Relaxed structures from a DFT study of Ni on Ga's site at the threading mixed (a+c) dislocation in GaN (P63mc)

They can include metastable forms and reference structures, such as a clean host or a free molecule. Learned potentials proposed many of the starting structures, and made any amorphous part.

The defect in the dipole's cell (Ga335N336Ni, charge +1), relaxed in r2SCAN:
672
Lattice="19.2073 -19.3712 2.4399 18.9034 19.3712 -3.2153 0 0 10.3674" pbc="T T T"
N 16.955 11.996 -1.873
N 21.716 9.215 -1.769
N 20.171 11.986 -1.759
N 23.34 11.994 -1.788
N 15.472 14.848 -1.826
N 18.723 14.772 -1.667
Ga 13.681 10.158 -1.557
N 21.919 14.763 -1.639
Ga 28.049 7.464 -1.456
N 17.443 17.578 -1.461
Ga 26.456 10.165 -1.351
N 20.621 17.538 -1.442
Ga 16.897 10.117 -1.28
Ga 15.341 12.945 -1.329
Ga 24.923 7.424 -1.179
Ga 23.305 10.158 -1.17
Ga 24.941 12.915 -1.178
Ga 26.638 4.717 -1.093
Ga 18.553 7.35 -1.139
Ga 21.765 7.388 -1.077
Ga 20.119 10.133 -1.147
Ga 18.576 12.9 -1.134
Ga 21.777 12.907 -1.089
Ga 17.154 15.703 -1.014
Ga 20.343 4.614 -0.907
Ga 23.523 4.649 -0.926
Ga 20.359 15.673 -0.945
Ga 28.585 2.101 -0.797
Ga 35.31 0.993 -0.672
Ga 32.164 1.299 -0.667
Ga 25.453 1.916 -0.683
Ga 19.079 18.456 -0.729
Ga 19.141 1.824 -0.619
Ga 22.3 1.868 -0.625
Ga 30.3 -0.511 -0.509
Ga 21.058 -0.926 -0.293
Ga 24.217 -0.888 -0.322
Ga 27.35 -0.804 -0.344
N 7.074 4.639 -0.287
N 32.528 4.835 -0.329
Ga 34.145 3.809 -0.173
Ga 12.847 0.539 -0.126
N 10.349 4.574 -0.117
N 8.861 7.395 -0.069
Ga 26.214 -3.634 0.017
Ga 9.876 0.84 0.029
Ga 3.556 0.919 0.039
Ga 6.724 0.91 0.033
N 31.325 -4.395 0.121
N 10.525 10.206 0.093
Ga 29.494 -3.577 0.236
N 12.119 7.323 0.215
Ga 16.793 -3.796 0.321
Ga 5.438 3.693 0.254
Ga 8.649 3.662 0.326
N 13.713 4.408 0.399
N 29.541 4.826 0.388
Ga 7.209 6.466 0.447
N 13.724 10.178 0.416
N 27.994 7.473 0.486
Ga 11.923 3.573 0.554
Ga 10.428 6.41 0.635
N 15.332 7.282 0.588
N 26.412 10.183 0.594
N 15.375 12.97 0.639
Ga 31.278 -6.304 0.723
N 12.203 -4.769 0.735
N 16.92 10.123 0.686
Ga 15.4 -6.58 0.843
Ga 31.184 4.105 0.796
N 26.606 4.689 0.85
N 18.571 7.331 0.824
N 24.902 7.417 0.767
N 20.119 10.136 0.81
N 23.284 10.166 0.781
N 18.573 12.92 0.827
N 24.896 12.945 0.771
N 10.647 -7.438 0.901
N 17.134 4.504 0.93
N 21.768 7.375 0.878
Ga 12.083 9.201 0.861
N 21.751 12.929 0.865
N 17.13 15.733 0.947
N 33.474 -1.652 0.985
N 23.531 4.623 1.026
Ga 13.674 6.285 1.013
Ga 29.615 6.631 0.986
N 20.321 15.706 1.011
Ga 13.85 -9.259 1.096
N 28.63 2.026 1.149
N 20.37 4.581 1.053
Ga 28.022 9.283 1.098
Ga 13.699 12.048 1.066
N 7.553 -7.39 1.247
Ga 13.845 -4.056 1.193
Ga 33.118 -3.541 1.23
Ga 15.281 9.17 1.185
N 19.033 18.495 1.225
Ga 12.278 -6.578 1.348
N 9.224 -4.667 1.273
N 35.328 1.042 1.289
N 32.199 1.357 1.268
N 19.171 1.78 1.34
N 22.334 1.834 1.331
N 25.491 1.876 1.273
Ga 16.938 11.979 1.343
N 30.292 -0.55 1.404
N 16.013 1.633 1.355
Ga 16.957 6.399 1.405
Ga 26.508 6.536 1.35
Ga 18.515 9.199 1.403
Ga 24.883 9.251 1.359
Ga 23.341 11.993 1.446
Ga 15.457 14.796 1.381
Ga 10.699 -9.236 1.528
N 6.157 -4.609 1.497
Ga 28.203 3.856 1.481
Ga 23.377 6.482 1.534
Ga 21.721 9.227 1.461
Ga 20.159 11.978 1.467
N 11.198 -1.985 1.565
N 24.247 -0.925 1.633
N 27.374 -0.854 1.605
Ga 15.616 3.505 1.593
Ga 20.195 6.451 1.554
Ga 18.703 14.747 1.554
Ga 21.901 14.748 1.59
N 8.053 -1.851 1.682
N 14.761 -1.368 1.706
N 17.906 -1.058 1.725
N 21.086 -0.965 1.664
Ga 35.142 -0.841 1.719
Ga 18.816 3.652 1.749
Ga 25.14 3.737 1.7
Ga 9.165 -6.503 1.792
N 4.889 -1.833 1.754
Ga 32.114 -0.564 1.849
N 12.831 0.569 1.803
Ga 22.002 3.7 1.777
N 34.126 3.894 1.767
Ga 17.423 17.541 1.764
Ga 20.595 17.515 1.785
Ga 10.828 -3.822 1.855
N 23.038 -3.711 1.943
N 19.878 -3.748 2.022
N 26.245 -3.674 1.978
N 3.581 0.943 1.995
N 6.749 0.938 1.988
N 9.892 0.881 1.98
Ga 23.963 0.949 2.05
Ga 27.138 1.032 1.982
Ga 30.307 1.436 1.978
N 23.062 -14.726 2.113
Ga 7.764 -3.709 2.136
Ga 17.671 0.829 2.107
Ga 20.805 0.91 2.082
Ga 33.825 2.038 2.073
N 19.891 -14.718 2.176
N 24.827 -11.97 2.245
N 21.628 -6.485 2.188
N 24.821 -6.46 2.167
N 29.509 -3.567 2.176
N 5.464 3.718 2.212
N 21.631 -11.978 2.262
N 23.273 -9.224 2.256
N 26.489 -9.199 2.314
N 28.059 -6.403 2.315
N 16.773 -3.88 2.258
Ga 4.629 -3.692 2.251
Ga 29.032 -1.683 2.331
Ga 14.652 0.576 2.25
N 8.681 3.697 2.289
N 16.773 -14.64 2.363
N 18.478 -11.959 2.427
N 20.098 -9.241 2.358
N 18.478 -6.533 2.375
Ga 19.556 -1.883 2.441
Ga 22.716 -1.841 2.384
Ga 25.876 -1.794 2.373
Ga 12.875 -1.398 2.407
Ga 9.701 -1.003 2.385
Ga 6.516 -0.932 2.447
N 7.233 6.487 2.407
Ga 19.589 -18.446 2.503
Ga 16.391 -2.033 2.535
Ga 3.342 -0.924 2.479
N 11.958 3.595 2.512
N 16.942 -9.247 2.625
N 31.105 3.735 2.597
N 10.464 6.429 2.601
Ga 21.468 -15.684 2.71
N 31.344 -6.295 2.699
Ga 21.494 -4.621 2.689
Ga 24.669 -4.586 2.662
Ga 11.559 1.699 2.713
Ga 2.033 1.847 2.719
Ga 5.204 1.849 2.703
Ga 8.379 1.816 2.721
Ga 18.327 -15.669 2.814
Ga 23.223 -12.909 2.844
N 15.339 -11.916 2.768
Ga 23.24 -7.371 2.84
N 15.343 -6.555 2.782
Ga 27.922 -4.505 2.784
N 12.119 9.196 2.833
Ga 20.064 -12.915 2.932
Ga 21.7 -10.152 2.934
Ga 24.876 -10.128 2.906
Ga 26.442 -7.331 2.894
Ga 18.391 -4.678 2.861
Ga 7.096 4.612 2.935
Ga 32.69 4.71 2.906
N 29.579 6.511 2.923
Ga 28.085 -10.117 3.03
N 13.79 -9.231 3.035
Ga 20.093 -7.405 2.951
N 13.727 -3.777 3.012
N 13.737 6.297 2.992
N 27.982 9.232 3.038
N 13.72 12.063 3.039
Ga 18.559 -10.153 3.12
Ga 29.678 -7.279 3.133
Ga 10.357 4.529 3.096
Ga 8.851 7.376 3.148
Ga 16.944 -12.869 3.176
Ga 16.973 -7.43 3.242
N 33.113 -3.523 3.188
N 15.311 9.17 3.157
N 12.195 -11.879 3.251
N 12.215 -6.523 3.288
Ga 15.319 -4.715 3.336
Ga 31.368 -4.437 3.35
N 26.465 6.489 3.293
N 24.859 9.231 3.306
Ga 10.49 10.188 3.305
N 16.957 11.993 3.31
N 28.144 3.771 3.417
N 16.984 6.379 3.371
Ga 12.081 7.294 3.425
N 18.529 9.195 3.365
N 21.716 9.216 3.415
N 20.17 11.988 3.425
N 23.339 11.995 3.396
N 15.483 14.836 3.352
Ga 15.423 -10.123 3.465
N 10.638 -9.201 3.469
N 15.543 3.52 3.528
N 20.188 6.427 3.511
N 23.35 6.449 3.485
N 18.72 14.777 3.517
N 21.917 14.765 3.545
Ga 13.834 -12.749 3.64
N 25.09 3.685 3.648
Ga 13.757 4.417 3.638
Ga 29.784 4.709 3.646
Ga 13.681 10.157 3.626
Ga 13.843 -7.433 3.686
N 9.105 -6.462 3.735
N 35.097 -0.81 3.671
N 18.775 3.622 3.707
N 21.958 3.658 3.731
Ga 28.065 7.438 3.728
N 20.614 17.541 3.742
N 17.425 17.59 3.726
N 10.734 -3.738 3.791
N 32.096 -0.523 3.792
Ga 15.299 7.287 3.799
Ga 26.46 10.158 3.834
Ga 12.268 -10.088 3.906
N 27.068 0.973 3.94
N 30.219 1.31 3.897
Ga 16.898 10.115 3.905
Ga 15.344 12.937 3.856
Ga 12.35 -4.722 3.981
N 20.753 0.861 4.035
N 23.901 0.896 4.004
N 33.819 2.112 4.019
Ga 18.553 7.35 4.045
Ga 24.925 7.425 4.006
Ga 20.119 10.134 4.037
Ga 23.306 10.159 4.014
Ga 18.575 12.902 4.05
Ga 24.941 12.913 4.006
Ga 10.709 -7.408 4.147
N 7.698 -3.66 4.082
N 17.622 0.789 4.056
Ga 17.088 4.555 4.143
Ga 26.634 4.722 4.095
Ga 21.765 7.389 4.107
Ga 21.777 12.908 4.095
N 4.577 -3.653 4.203
Ga 33.456 -1.72 4.174
N 14.615 0.549 4.184
Ga 17.151 15.708 4.171
Ga 20.358 15.675 4.239
N 22.668 -1.891 4.338
N 25.833 -1.85 4.329
N 28.971 -1.77 4.294
N 12.821 -1.325 4.343
N 9.641 -0.952 4.344
Ga 20.342 4.614 4.277
Ga 23.52 4.65 4.259
N 19.506 -1.937 4.396
N 3.289 -0.884 4.434
N 6.456 -0.885 4.402
Ga 28.564 2.086 4.39
N 19.61 -18.416 4.461
Ga 7.577 -7.384 4.491
Ga 9.252 -4.688 4.517
N 16.389 -2.112 4.486
Ga 35.296 0.987 4.517
Ga 32.119 1.369 4.459
Ga 25.447 1.914 4.495
Ga 19.071 18.458 4.456
N 21.445 -4.661 4.641
N 24.644 -4.62 4.622
Ga 30.324 -0.529 4.607
Ga 15.986 1.711 4.577
Ga 19.14 1.824 4.564
Ga 22.297 1.867 4.558
N 21.487 -15.661 4.664
Ga 6.151 -4.622 4.733
N 11.496 1.783 4.671
N 1.98 1.886 4.674
N 5.157 1.888 4.658
N 8.338 1.864 4.677
N 18.337 -15.639 4.762
N 23.233 -12.892 4.799
N 23.221 -7.386 4.795
N 18.314 -4.736 4.806
N 27.918 -4.555 4.753
Ga 11.145 -2.069 4.799
Ga 27.356 -0.808 4.831
N 32.585 4.795 4.828
N 20.057 -12.899 4.881
N 21.686 -10.149 4.884
N 24.882 -10.123 4.863
N 20.048 -7.425 4.898
N 26.449 -7.345 4.858
Ga 8.021 -1.883 4.909
Ga 14.732 -1.284 4.943
Ga 17.883 -0.996 4.947
Ga 21.058 -0.925 4.891
Ga 24.217 -0.889 4.861
N 7.075 4.64 4.897
N 28.111 -10.114 4.996
Ga 4.861 -1.854 4.982
Ga 34.203 3.815 5.009
N 16.915 -12.844 5.111
N 18.522 -10.153 5.063
N 29.718 -7.29 5.107
Ga 12.847 0.539 5.057
N 10.349 4.574 5.067
N 8.862 7.395 5.115
Ga 18.076 -17.499 5.219
N 16.903 -7.463 5.184
Ga 23.011 -3.678 5.17
Ga 26.211 -3.637 5.2
Ga 9.876 0.841 5.212
Ga 3.555 0.918 5.224
Ga 6.724 0.911 5.217
Ga 23.102 -14.753 5.342
N 15.201 -4.808 5.274
N 31.322 -4.396 5.3
Ga 19.863 -3.708 5.255
N 10.526 10.207 5.277
Ga 19.951 -14.753 5.41
N 15.364 -10.149 5.405
Ga 21.627 -6.459 5.42
Ga 24.802 -6.434 5.393
Ga 29.48 -3.566 5.404
Ga 5.44 3.693 5.438
N 12.12 7.323 5.399
Ga 21.664 -11.989 5.495
Ga 24.839 -11.979 5.471
Ga 23.279 -9.215 5.486
Ga 26.475 -9.196 5.536
Ga 28.021 -6.387 5.535
Ga 16.793 -3.796 5.505
Ga 8.65 3.662 5.51
Ga 16.858 -14.692 5.585
N 13.776 -12.825 5.568
Ga 20.126 -9.232 5.595
N 13.767 -7.475 5.626
Ga 18.499 -6.504 5.617
N 13.713 4.408 5.582
N 29.742 4.667 5.61
Ga 7.21 6.467 5.631
N 13.725 10.177 5.599
Ga 18.536 -11.977 5.666
Ga 11.924 3.574 5.738
N 28.039 7.422 5.665
N 12.208 -10.138 5.846
Ga 10.428 6.41 5.818
N 15.333 7.281 5.772
N 26.43 10.163 5.778
N 15.375 12.971 5.824
Ga 16.993 -9.256 5.87
Ga 31.275 -6.305 5.903
N 12.202 -4.769 5.919
N 16.921 10.123 5.871
Ga 15.418 -11.956 6.013
Ga 15.4 -6.58 6.027
N 26.645 4.676 6.037
N 18.573 7.33 6.008
N 24.92 7.408 5.952
Ga 12.084 9.201 6.045
N 20.122 10.135 5.994
N 23.291 10.162 5.965
N 18.574 12.92 6.01
N 21.754 12.927 6.049
N 24.903 12.937 5.954
N 10.644 -7.438 6.086
N 33.466 -1.671 6.148
Ga 31.413 3.839 6.056
N 17.136 4.504 6.114
Ga 29.669 6.528 6.121
N 21.774 7.373 6.062
N 17.13 15.733 6.132
N 20.374 4.581 6.237
N 23.544 4.621 6.211
Ga 13.675 6.285 6.197
N 20.322 15.705 6.195
Ga 13.85 -9.26 6.277
N 31.961 1.911 6.325
N 28.609 1.973 6.344
Ga 28.043 9.246 6.271
Ga 13.702 12.044 6.25
N 7.554 -7.393 6.434
Ga 13.845 -4.057 6.378
Ga 33.114 -3.591 6.38
Ga 15.282 9.169 6.369
N 19.035 18.497 6.409
Ga 12.295 -11.924 6.508
Ga 12.277 -6.579 6.533
N 9.223 -4.667 6.458
N 35.246 1.06 6.486
N 16.012 1.632 6.539
N 19.17 1.78 6.523
N 22.331 1.834 6.515
N 25.482 1.873 6.454
Ga 26.532 6.524 6.534
Ga 24.892 9.244 6.542
Ga 16.939 11.98 6.528
N 30.332 -0.57 6.556
Ga 28.256 3.826 6.628
Ga 16.958 6.399 6.588
Ga 18.516 9.199 6.587
Ga 21.725 9.225 6.645
Ga 23.345 11.99 6.629
Ga 15.455 14.798 6.569
Ga 10.699 -9.237 6.714
N 6.157 -4.61 6.681
N 11.197 -1.984 6.749
Ga 20.199 6.451 6.737
Ga 23.387 6.48 6.717
Ga 20.161 11.977 6.651
Ga 18.704 14.746 6.738
N 21.086 -0.965 6.848
N 24.248 -0.924 6.817
N 27.376 -0.853 6.785
Ga 15.618 3.505 6.778
Ga 21.903 14.746 6.774
N 8.051 -1.85 6.866
N 4.886 -1.832 6.938
N 14.761 -1.368 6.89
N 17.905 -1.058 6.909
Ga 35.12 -0.833 6.907
Ga 18.819 3.652 6.932
Ga 25.159 3.736 6.88
N 34.137 3.937 6.93
Ga 17.43 17.54 6.948
Ga 9.165 -6.504 6.976
Ga 10.828 -3.822 7.039
N 12.83 0.569 6.987
Ga 22.009 3.7 6.96
Ga 20.598 17.514 6.969
N 23.038 -3.711 7.127
Ga 32.047 -0.897 7.117
Ga 30.257 1.305 7.123
N 18.019 -17.456 7.176
N 19.878 -3.749 7.206
N 26.244 -3.675 7.162
N 3.572 0.944 7.18
N 6.746 0.939 7.172
N 9.891 0.882 7.164
Ga 23.957 0.951 7.234
Ga 27.112 1.028 7.175
N 23.066 -14.726 7.297
Ga 7.764 -3.709 7.32
N 29.499 -3.55 7.343
Ga 17.671 0.828 7.291
Ga 20.804 0.911 7.266
Ga 33.743 2.109 7.252
N 19.902 -14.718 7.359
N 21.635 -11.977 7.446
N 24.829 -11.969 7.429
N 23.274 -9.223 7.44
N 21.629 -6.484 7.371
N 24.821 -6.459 7.35
N 16.773 -3.881 7.442
Ga 4.628 -3.692 7.435
Ga 14.652 0.576 7.434
N 5.462 3.718 7.396
N 16.808 -14.633 7.522
N 20.1 -9.24 7.541
N 26.49 -9.198 7.498
N 28.061 -6.4 7.5
Ga 29.003 -1.688 7.522
N 8.68 3.698 7.472
N 18.487 -11.956 7.609
N 18.478 -6.534 7.56
Ga 19.556 -1.883 7.625
Ga 22.716 -1.841 7.567
Ga 25.873 -1.797 7.556
Ga 12.874 -1.397 7.591
Ga 9.7 -1.003 7.569
Ga 6.514 -0.931 7.631
N 7.233 6.487 7.591
Ga 19.587 -18.449 7.689
Ga 16.391 -2.034 7.719
Ga 3.338 -0.923 7.663
N 11.957 3.595 7.696
N 16.943 -9.249 7.811
Ga 24.669 -4.586 7.846
N 10.464 6.43 7.785
Ga 21.474 -15.685 7.894
N 31.346 -6.297 7.881
Ga 21.494 -4.621 7.873
Ga 11.559 1.699 7.896
Ga 2.021 1.848 7.902
Ga 5.2 1.849 7.886
Ga 8.378 1.816 7.904
Ga 18.34 -15.67 7.994
Ga 23.225 -12.908 8.028
N 15.346 -11.928 7.953
Ga 23.24 -7.371 8.024
N 15.342 -6.557 7.965
Ga 18.391 -4.679 8.045
Ga 27.925 -4.502 7.966
N 31.237 4.065 7.986
N 12.12 9.197 8.017
Ga 20.07 -12.915 8.115
Ga 21.701 -10.151 8.117
Ga 24.877 -10.127 8.089
Ga 20.093 -7.404 8.135
Ga 26.443 -7.33 8.078
Ga 7.095 4.612 8.119
N 29.555 6.557 8.063
Ga 28.085 -10.116 8.214
N 13.792 -9.238 8.217
N 13.727 -3.78 8.197
Ni 32.806 4.776 8.183
N 13.738 6.297 8.175
N 27.979 9.243 8.214
N 13.72 12.064 8.223
Ga 18.561 -10.153 8.302
Ga 29.678 -7.279 8.317
N 33.114 -3.522 8.35
Ga 10.357 4.53 8.28
Ga 8.851 7.377 8.332
N 15.311 9.17 8.341
Ga 16.955 -12.87 8.352
N 12.236 -11.908 8.449
Ga 16.972 -7.433 8.425
N 12.216 -6.528 8.472
Ga 15.319 -4.718 8.52
N 26.468 6.486 8.479
N 18.529 9.196 8.549
N 24.86 9.229 8.489
Ga 10.491 10.189 8.489
Ga 15.421 -10.137 8.642
Ga 31.392 -4.452 8.551
N 28.154 3.759 8.564
N 16.984 6.379 8.554
Ga 12.081 7.294 8.608
N 10.649 -9.216 8.654
N 15.544 3.52 8.712
N 20.188 6.427 8.695
N 23.35 6.448 8.668
Ga 13.859 -12.838 8.807
N 25.095 3.683 8.828
Ga 13.758 4.417 8.822
Ga 29.685 4.828 8.848
Ga 13.843 -7.441 8.868
N 9.109 -6.469 8.919
N 35.103 -0.806 8.855
N 18.776 3.622 8.89
N 21.96 3.657 8.914
N 10.734 -3.741 8.974
N 32.085 -0.576 8.968
Ga 15.299 7.287 8.983
Ga 12.279 -10.112 9.087
N 27.084 0.981 9.131
N 30.277 1.36 9.069
Ga 12.35 -4.726 9.164
N 17.623 0.789 9.24
N 20.754 0.862 9.219
N 23.907 0.898 9.189
N 33.802 2.106 9.201
Ga 10.713 -7.42 9.329
N 7.699 -3.663 9.266
Ga 17.089 4.555 9.327
N 4.579 -3.656 9.387
Ga 33.491 -1.723 9.409
N 14.615 0.549 9.367
N 22.668 -1.891 9.521
N 25.833 -1.847 9.511
N 28.967 -1.747 9.467
N 12.821 -1.325 9.527
N 9.642 -0.953 9.528
N 19.584 -18.412 9.647
N 19.506 -1.937 9.579
N 3.291 -0.884 9.618
N 6.458 -0.887 9.586
Ga 7.585 -7.397 9.671
Ga 9.254 -4.693 9.7
N 16.389 -2.112 9.67
N 21.483 -15.661 9.848
N 21.446 -4.661 9.825
N 24.646 -4.618 9.806
Ga 15.987 1.711 9.761
N 5.158 1.888 9.841
N 18.327 -15.634 9.946
Ga 6.153 -4.627 9.916
N 27.925 -4.548 9.938
N 11.496 1.782 9.854
N 1.98 1.887 9.856
N 8.338 1.864 9.861
N 23.233 -12.892 9.982
N 24.883 -10.123 10.047
N 23.222 -7.385 9.979
N 26.45 -7.343 10.041
N 18.314 -4.737 9.99
Ga 11.146 -2.071 9.982
N 20.06 -12.899 10.064
N 21.686 -10.149 10.068
N 20.048 -7.424 10.082
Ga 8.022 -1.885 10.092
Ga 14.732 -1.284 10.126
Ga 17.883 -0.996 10.131
N 18.523 -10.152 10.247
N 28.111 -10.113 10.18
Ga 4.863 -1.856 10.165
N 16.926 -12.84 10.296
N 29.719 -7.289 10.29
Ga 18.043 -17.492 10.398
N 16.902 -7.465 10.368
Ga 19.863 -3.708 10.438
Ga 23.012 -3.677 10.354
Ga 23.1 -14.753 10.526
N 15.202 -4.808 10.458
Ga 19.947 -14.753 10.594
N 15.358 -10.155 10.586
Ga 21.627 -6.459 10.604
Ga 24.802 -6.433 10.577
Ga 21.666 -11.989 10.679
Ga 24.84 -11.979 10.655
Ga 23.279 -9.215 10.67
Ga 26.476 -9.195 10.72
Ga 28.023 -6.386 10.718
Ga 16.855 -14.681 10.785
N 13.788 -12.851 10.766
Ga 20.127 -9.231 10.779
N 13.768 -7.476 10.809
Ga 18.499 -6.505 10.8
Ga 18.543 -11.974 10.85
N 12.216 -10.139 11.027
Ga 16.993 -9.258 11.051
Ga 15.436 -11.956 11.197
Ga 12.282 -11.926 11.679
N 18.021 -17.45 12.351
